Relaxed surfaces of VSc15Ru8Pt7Os (Cm)

Miller indices refer to the conventional cell with roughly a = 12.8 Å, b = 9.1 Å, c = 9.1 Å, beta = 90.0°. A slab's termination, or an adsorbate's site, needn't be the most stable one. Unless it was free, the lattice is the bulk crystal's, which may come from another functional.

A (001) slab (2 Os, 14 Pt, 16 Ru, 30 Sc and 2 V atoms), relaxed in r2SCAN with the first 32 atoms held:
64
Lattice="7.8684 0 0 -2.6302 7.4158 0 0 0 30.8009" pbc="T T F"
Pt 6.582 0.908 11.945
Ru -1.391 6.54 11.858
Sc 1.316 1.882 11.986
Ru 3.947 2.77 11.982
Sc -1.282 3.714 11.982
Os 1.302 4.639 11.972
Sc 3.905 5.547 11.986
Sc 1.31 7.382 11.982
Sc 2.605 3.718 14.223
Sc 0.017 5.546 14.217
Sc 0 0 14.254
Pt 2.622 0.912 14.262
Sc 5.251 1.849 14.252
Ru -0.011 2.771 14.269
Pt 5.255 4.64 14.262
Ru 2.623 6.5 14.269
Sc 3.941 0.001 16.532
Sc 1.315 1.851 16.534
Ru 3.94 2.775 16.537
Sc 6.555 3.701 16.532
Pt 1.3 4.64 16.538
Sc 3.933 5.558 16.534
Pt 6.582 0.908 16.568
Ru -1.384 6.536 16.657
Pt 2.589 0.9 18.797
Sc 5.244 1.854 18.803
Ru -0.001 2.622 18.791
Sc 2.615 3.711 18.835
Pt 5.255 4.675 18.797
Sc 0.016 5.547 18.831
Ru 2.767 6.541 18.791
V -2.629 7.415 18.802
Sc 3.936 0.041 7.389
Sc 1.31 1.897 7.378
Sc 6.515 3.692 7.389
Sc 3.889 5.547 7.378
Pt 6.557 0.926 7.614
Ru 3.94 2.775 7.604
Pt 1.265 4.665 7.591
Ru -1.479 6.603 7.79
V -2.602 7.396 9.639
Pt 2.598 0.926 9.717
Sc 5.239 1.857 9.718
Ru 0.007 2.648 9.701
Sc 2.605 3.718 9.729
Pt 5.234 4.658 9.717
Sc 0 5.558 9.739
Ru 2.745 6.524 9.701
Ru -1.406 6.551 20.911
Pt 6.576 0.913 21.027
Os 1.306 4.635 21.045
Sc 1.311 1.88 21.083
Ru 3.95 2.768 21.074
Sc -1.281 3.712 21.082
Sc 3.904 5.551 21.083
Sc 1.311 7.382 21.082
Pt 2.62 0.903 23.201
Ru -0.003 2.783 23.203
Pt 5.263 4.644 23.201
Ru 2.614 6.489 23.203
Sc 5.242 1.855 23.357
Sc 2.595 3.725 23.352
Sc 0.043 5.528 23.372
Sc -2.62 7.409 23.359

A (001) slab (2 Os, 14 Pt, 16 Ru, 30 Sc and 2 V atoms), relaxed in r2SCAN with the first 32 atoms held:
64
Lattice="7.8684 0 0 -2.6302 7.4158 0 0 0 30.931" pbc="T T F"
Sc 7.865 0.002 11.995
Pt 2.619 0.914 12.004
Sc 5.248 1.851 11.994
Ru -0.014 2.773 12.01
Sc 2.602 3.72 11.965
Pt 5.252 4.642 12.004
Sc 0.015 5.548 11.958
Ru 2.62 6.502 12.01
Sc 3.938 0.003 14.274
Pt 6.58 0.91 14.309
Sc 1.312 1.853 14.276
Ru 3.937 2.777 14.278
Sc 6.552 3.703 14.274
Pt 1.297 4.642 14.28
Sc 3.931 5.56 14.276
Ru -1.387 6.538 14.399
V 7.867 0.001 16.543
Pt 2.586 0.902 16.538
Sc 5.241 1.856 16.545
Ru -0.004 2.624 16.532
Pt 5.253 4.677 16.538
Ru 2.764 6.542 16.532
Sc 2.612 3.713 16.577
Sc 0.013 5.549 16.573
Ru -1.391 6.54 18.682
Pt 6.582 0.908 18.769
Sc 1.316 1.882 18.81
Ru 3.947 2.77 18.806
Sc -1.282 3.714 18.806
Os 1.302 4.639 18.796
Sc 3.905 5.547 18.81
Sc 1.31 7.382 18.806
Sc 5.317 1.802 7.281
Sc -0.021 5.573 7.392
Sc 2.647 3.688 7.453
Pt 2.572 0.904 7.565
Ru 0.006 2.443 7.592
Pt 5.246 4.69 7.565
Ru 2.938 6.593 7.592
V 7.865 0.002 7.697
Pt 6.547 0.934 9.747
Sc 1.335 1.897 9.736
Ru 3.962 2.759 9.678
Sc -1.292 3.709 9.672
Os 1.289 4.647 9.652
Sc 3.897 5.523 9.736
Ru -1.364 6.521 9.652
Sc 1.311 7.394 9.672
Pt 2.622 0.923 21.083
Sc 5.242 1.855 21.089
Ru -0.009 2.777 21.103
Sc 2.607 3.717 21.07
Pt 5.245 4.636 21.083
Sc 0.006 5.554 21.067
Ru 2.617 6.496 21.103
Sc -2.626 7.413 21.092
Pt 6.557 0.926 23.225
Ru 3.939 2.775 23.205
Pt 1.304 4.637 23.23
Ru -1.327 6.495 23.2
Sc 1.331 1.857 23.419
Sc -1.321 3.728 23.42
Sc 3.933 5.541 23.419
Sc 1.283 7.414 23.42
